Relaxed structures: amorphous Co44Fe43B13

A learned potential made each cell by melting and quenching, and DFT then relaxed it at 0 K.

A cell of the glass, with its volume free (B13Co43Fe42), relaxed in r2SCAN:
98
Lattice="10.1578 0 0 0 10.1578 0 0 0 10.1578" pbc="T T T"
Fe 6.986 2.622 0.177
Co 3.362 7.53 0.271
Co 6.167 10.11 0.3
Co 4.372 1.619 0.367
B 0.262 5.535 0.359
Co 10.006 9.862 0.382
Fe 8.706 4.343 0.521
Fe 7.248 6.507 1.03
Co 1.898 0.945 1.086
B 5.343 3.635 1.114
Fe 8.125 0.733 1.227
Co 3.876 9.61 1.161
Fe 3.281 3.672 1.343
Fe 4.648 5.768 1.27
Fe 9.557 7.37 1.4
Fe 1.594 8.607 1.478
Fe 0.945 3.466 1.598
Fe 1.806 6.15 1.597
B 5.166 7.943 1.616
B 0.027 1.406 1.703
Fe 7.446 8.644 1.994
Fe 6.02 1.893 2.237
Fe 6.926 4.476 2.302
Co 8.797 2.731 2.406
Co 9.815 5.274 2.469
Fe 3.571 1.536 2.766
Fe 9.883 9.735 2.834
Co 3.449 7.382 2.896
Co 5.369 9.592 2.936
B 2.416 3.221 3.205
Co 5.856 6.945 3.202
Co 4.718 3.948 3.271
Co 1.197 1.485 3.412
Co 2.614 9.502 3.355
Co 7.568 0.427 3.498
Co 8.242 6.704 3.544
Fe 0.829 7.492 3.53
Fe 2.187 5.2 3.707
B 8.561 4.543 3.858
B 6.954 8.503 3.975
Fe 7.191 2.848 4.209
Fe 0.348 3.474 4.207
Fe 5.283 1.554 4.624
Fe 6.708 5.156 4.695
Co 9.241 1.362 4.778
Fe 4.323 5.971 4.831
Co 0.051 5.799 4.919
Fe 4.613 8.716 4.901
Fe 9.023 8.34 5.034
Fe 0.952 9.705 4.984
Co 3.154 0.813 5.071
Fe 3.115 3.235 5.203
B 5.347 3.711 5.164
Fe 2.351 7.434 5.504
Co 6.608 7.407 5.646
Fe 7.048 9.799 5.606
Co 8.612 3.782 5.738
B 2.317 5.28 5.845
Co 1.238 1.554 6.116
Co 8.309 6.021 6.349
Co 0.888 4.002 6.384
Co 5.055 0.304 6.646
Co 7.221 1.816 6.553
Co 9.174 0.108 6.712
Co 5.515 5.118 6.813
B 3.525 6.048 6.846
Co 2.894 9.506 6.811
Co 5.015 2.796 6.894
Co 4.753 7.701 7.072
Fe 0.624 6.302 7.168
Fe 0.808 8.72 7.166
Fe 9.494 2.419 7.371
B 9.374 4.636 7.373
Co 8.721 8.012 7.503
Co 2.964 4.204 7.578
B 1.467 2.731 7.767
Fe 3.291 1.505 7.854
Fe 6.588 9.196 7.92
Co 6.77 6.673 8.121
Co 7.683 3.699 8.245
Fe 2.666 7.467 8.169
Co 0.765 0.853 8.412
Co 5.848 1.422 8.586
B 9.741 9.356 8.656
Fe 8.16 0.742 8.818
Co 4.393 5.967 8.78
Co 4.351 9.532 8.841
Co 0.413 4.205 8.923
Fe 8.851 6.017 8.994
Co 4.547 3.575 9.214
Fe 2.149 9.554 9.405
Fe 0.635 7.465 9.515
Fe 2.201 2.679 9.671
Fe 6.33 4.947 9.767
Co 2.387 5.253 9.754
Co 5.707 7.79 9.844
Fe 8.105 8.457 9.783
Fe 9.712 2.233 9.997

A cell of the glass, with its volume free (B13Co45Fe44), relaxed in r2SCAN:
102
Lattice="10.2998 0 0 0 10.2998 0 0 0 10.2998" pbc="T T T"
Co 5.018 9.622 0.097
Co 8.688 9.704 0.132
Fe 7.311 7.507 0.238
B 4.952 7.309 0.286
B 9.684 7.959 0.327
B 1.12 3.256 0.47
Co 3.117 8.124 0.924
Co 2.95 0.368 1.117
Co 7.34 3.056 1.088
Co 3.821 5.741 1.134
Fe 9.53 3.835 1.158
Fe 0.674 9.799 1.235
Fe 3.017 2.885 1.429
Co 1.349 5.129 1.423
Co 6.287 5.644 1.382
Fe 5.194 1.417 1.58
Co 8.8 6.143 1.573
Fe 6.736 9.473 1.601
Fe 8.522 1.073 1.905
Co 0.717 1.804 1.887
Co 0.837 7.39 1.864
Co 5.182 7.71 2.199
Fe 9.072 8.534 2.248
Co 5.195 3.833 2.324
B 2.18 8.983 2.563
B 9.93 4.867 2.913
Co 4.142 9.623 2.855
B 6.76 0.69 3.007
Co 3.154 4.696 3.125
Co 2.92 7.125 3.192
Co 7.143 7.324 3.176
Co 9.124 2.902 3.321
Fe 7.588 4.792 3.264
B 7.954 9.788 3.291
Fe 2.143 0.809 3.444
Co 6.669 2.592 3.485
Co 10.069 0.117 3.603
Fe 1.266 3.386 3.604
B 5.174 0.874 3.665
Fe 5.161 5.788 3.768
Co 9.328 6.643 3.768
Co 4.025 2.51 4.024
Fe 1.205 5.788 4.108
Fe 0.745 8.359 4.157
B 2.755 8.969 4.32
Co 6.218 9.521 4.298
Co 8.165 0.964 4.645
Fe 4.59 7.873 4.754
Fe 8.41 8.555 4.86
Fe 9.478 4.671 5.011
Fe 10.207 2.024 5.248
Fe 3.986 0.113 5.27
Fe 5.639 4.039 5.411
Fe 6.04 1.504 5.493
Fe 3.22 4.365 5.464
Fe 7.263 6.263 5.514
Co 2.181 2.114 5.557
Co 7.807 3.275 5.658
Fe 1.531 10.12 5.675
Fe 2.476 6.764 5.905
Co 10.047 7.03 6.081
Co 0.99 4.331 6.372
Fe 9.634 9.848 6.437
Co 6.115 8.309 6.461
Co 7.267 10.222 6.589
B 8.58 1.693 6.68
Co 4.25 2.177 6.66
Fe 4.834 6.168 6.741
B 8.222 8.019 6.835
B 9.488 3.352 6.87
Co 3.615 8.671 6.85
B 2.81 5.168 7.381
Fe 1.346 8.398 7.381
Fe 8.972 5.366 7.465
Co 2.591 0.63 7.555
Fe 0.336 1.714 7.598
Co 6.705 4.544 7.587
Fe 5.039 0.1 7.786
Co 6.356 2.158 7.812
Fe 2.4 3.039 7.763
Co 4.49 4.077 7.897
Fe 0.992 6.05 8.009
Co 7.144 6.782 8.076
Co 8.613 0.58 8.386
Co 9.387 7.998 8.513
Co 8.363 3.033 8.595
Fe 5.094 8.027 8.648
Fe 3.168 6.762 8.721
Fe 7.128 9.138 8.691
Fe 0.259 3.881 8.971
Fe 0.48 9.946 9.011
Co 2.875 9.445 9.224
Co 4.154 1.679 9.419
Co 5.399 5.77 9.367
Fe 2.751 4.424 9.726
Fe 1.81 1.621 9.761
Fe 7.72 4.992 9.808
Co 1.282 7.687 9.811
Co 9.919 6.018 9.919
Fe 6.828 1.133 9.971
Fe 9.697 1.745 10.173
Fe 5.301 3.566 10.22

A cell of the glass, with its volume free (B13Co43Fe42), relaxed in r2SCAN:
98
Lattice="10.1429 0 0 0 10.1429 0 0 0 10.1429" pbc="T T T"
Co 0.337 1.034 0.192
Co 4.233 8.094 0.303
Fe 3.084 1.618 0.483
Co 9.153 5.026 0.603
Co 1.727 9.332 0.658
Fe 7.191 2.967 0.817
B 6.024 7.151 0.841
Fe 7.903 0.676 0.894
Fe 0.945 3.235 0.959
Co 6.51 5.147 1.062
Co 4.217 5.569 1.175
Co 5.576 0.43 1.311
Fe 4.878 3.107 1.323
Co 1.635 5.509 1.327
B 5.461 8.598 1.681
Fe 7.558 8.535 1.825
Fe 2.498 7.486 1.897
Fe 10.096 7.325 2.063
Co 9.834 9.839 2.123
Fe 9.177 2.314 2.23
Co 3.569 9.617 2.214
Fe 1.65 1.192 2.328
Fe 2.795 3.58 2.486
Co 7.961 6.388 2.572
Co 0.009 4.792 2.721
Fe 5.56 6.816 2.908
Co 4.201 1.576 3.018
Co 6.465 2.031 3.005
Co 7.732 4.112 2.999
B 0.808 2.922 3.227
Co 3.295 5.766 3.346
Fe 7.852 0.156 3.388
Co 5.237 4.245 3.363
Co 5.681 9.295 3.513
Fe 1.479 9.11 3.552
Co 9.181 8.407 4.015
Fe 10.127 0.976 4.139
B 8.178 1.989 4.137
B 7.118 7.702 4.068
Fe 3.631 7.93 4.067
Fe 2.322 2.107 4.497
Co 1.53 4.479 4.479
Fe 9.097 5.861 4.544
Co 1.233 6.891 4.499
B 3.572 4.214 4.628
Co 3.69 0.117 4.769
Fe 9.484 3.39 4.759
Fe 7.002 3.328 5.149
Fe 6.231 5.828 5.083
B 7.275 9.175 5.09
B 1.662 0.256 5.225
Co 6.097 0.722 5.16
Fe 4.685 2.578 5.257
Fe 5.397 8.1 5.678
Co 3.345 6.055 5.777
Co 8.082 7.548 5.946
Co 8.485 0.632 5.97
Co 0.308 9.065 6.007
B 9.993 7.026 6.102
Co 2.659 8.604 6.081
Fe 0.639 2.034 6.177
Co 2.736 3.539 6.385
Co 8.096 4.936 6.522
Co 0.568 4.737 6.595
B 4.988 6.328 6.897
Co 4.648 0.139 6.998
Co 2.424 0.742 7.02
Fe 5.498 4.365 6.982
Fe 6.312 1.998 7.154
Fe 8.674 2.699 7.206
Co 6.761 9.42 7.223
Co 1.488 6.86 7.289
Fe 6.792 6.926 7.696
Fe 4.031 7.848 7.864
Fe 9.005 8.585 7.902
Co 0.095 0.659 8.011
Fe 3.396 5.121 7.987
Fe 9.275 6.271 8.04
Fe 3.78 2.325 8.153
B 9.518 4.271 8.166
Fe 1.535 8.911 8.435
Fe 1.304 2.762 8.482
Fe 8.043 0.679 8.627
B 7.222 2.581 8.905
Fe 7.463 4.685 8.862
B 1.959 0.772 9.059
Fe 1.015 5.024 9.141
Co 5.371 3.669 9.234
Co 5.297 6.175 9.23
Fe 3.787 9.917 9.156
Co 5.729 1.189 9.34
Fe 9.19 2.83 9.633
Co 2.664 6.688 9.616
Fe 6.446 8.907 9.568
Co 0.373 7.18 9.84
Co 3.013 3.999 10.065
Fe 7.971 6.973 10.075
Co 9.309 9.096 10.134

A cell of the glass, with its volume free (B13Co45Fe44), relaxed in r2SCAN:
102
Lattice="10.3113 0 0 0 10.3113 0 0 0 10.3113" pbc="T T T"
Fe 4.857 2.906 0.051
Fe 3.449 7.435 0.118
Fe 5.523 6.114 0.163
Fe 9.036 3.335 0.372
Co 5.507 8.549 0.42
Fe 3.36 4.842 0.638
Co 4.532 0.506 0.653
Fe 2.571 2.278 0.704
B 6.944 3.236 0.706
Fe 7.182 10.207 0.748
Fe 1.003 4.321 0.783
Co 7.883 7.767 0.856
Fe 9.838 9.468 0.932
B 7.981 1.752 0.994
Fe 7.853 5.332 1.041
B 1.943 6.278 1.074
Co 2.117 10.215 1.202
Fe 10.115 6.678 1.32
Fe 0.253 1.652 1.443
Co 5.62 4.359 1.733
Co 1.639 8.025 1.979
Fe 6.011 1.675 2.06
Co 6.262 6.945 2.3
Fe 3.939 6.48 2.359
Fe 3.84 9.251 2.397
B 1.42 3.226 2.545
Co 7.85 3.15 2.611
Co 3.541 3.424 2.642
Co 9.927 4.386 2.727
Co 6.261 9.348 2.677
Fe 8.466 0.702 2.825
Co 1.784 5.417 2.937
Fe 2.39 1.361 3.087
B 6.891 4.869 3.06
Fe 8.57 8.599 3.055
Fe 8.403 6.186 3.255
Fe 0.624 9.77 3.337
Co 10.094 2.242 3.721
Co 5.588 3.247 3.856
Co 0.193 7.171 3.887
Fe 2.539 7.682 4.032
B 6.879 7.773 4.046
Co 5.229 0.622 4.205
Co 4.828 8.219 4.34
Fe 3.705 5.037 4.421
Co 5.918 5.932 4.412
Fe 1.604 3.56 4.722
Co 3.099 10.029 4.669
Fe 7.413 1.826 4.806
Fe 7.842 4.312 4.884
B 9.605 8.647 4.906
Co 10.073 5.14 5.026
Co 9.325 0.279 5.119
Fe 7.089 9.6 5.143
Fe 1.262 1.073 5.272
Fe 3.7 2.165 5.367
Fe 8.342 7.095 5.514
Co 1.821 6.117 5.558
B 6.153 7.525 5.703
Co 1.108 8.801 5.788
Co 5.363 4.024 5.881
B 3.172 8.365 5.862
Co 9.622 2.71 5.966
Co 4.272 6.624 6.289
Co 3.167 4.233 6.638
Fe 4.779 9.457 6.632
Fe 5.681 1.422 6.726
Co 6.634 5.848 6.806
Co 7.213 3.188 6.95
Fe 9.224 8.818 7.002
Fe 8.786 5.115 7.072
Co 2.553 10.286 7.114
Co 7.924 0.745 7.205
Co 1.887 2.295 7.182
Co 0.276 6.802 7.22
Co 0.746 4.38 7.28
Co 6.929 8.499 7.254
Fe 0.041 0.695 7.377
B 2.225 5.791 7.476
Fe 2.623 7.828 7.77
B 0.895 8.995 7.858
Co 5.087 3.695 8.126
Fe 9.083 2.858 8.204
Co 3.953 1.512 8.475
B 5.728 5.658 8.478
Co 5.12 7.722 8.473
Co 3.813 5.731 8.661
Co 5.821 10.106 8.784
Co 2.726 3.681 8.972
Fe 7.476 6.777 8.953
B 10.061 9.579 9.034
Fe 7.204 4.342 9.147
Co 8.016 9.321 9.113
Co 3.554 9.554 9.234
Fe 6.859 1.863 9.339
Co 0.712 2.759 9.34
Fe 9.626 5.125 9.291
Fe 9.658 7.534 9.278
Fe 1.409 0.557 9.398
Fe 1.5 5.994 9.379
Co 9.207 1.004 9.717
Fe 1.401 8.423 9.886
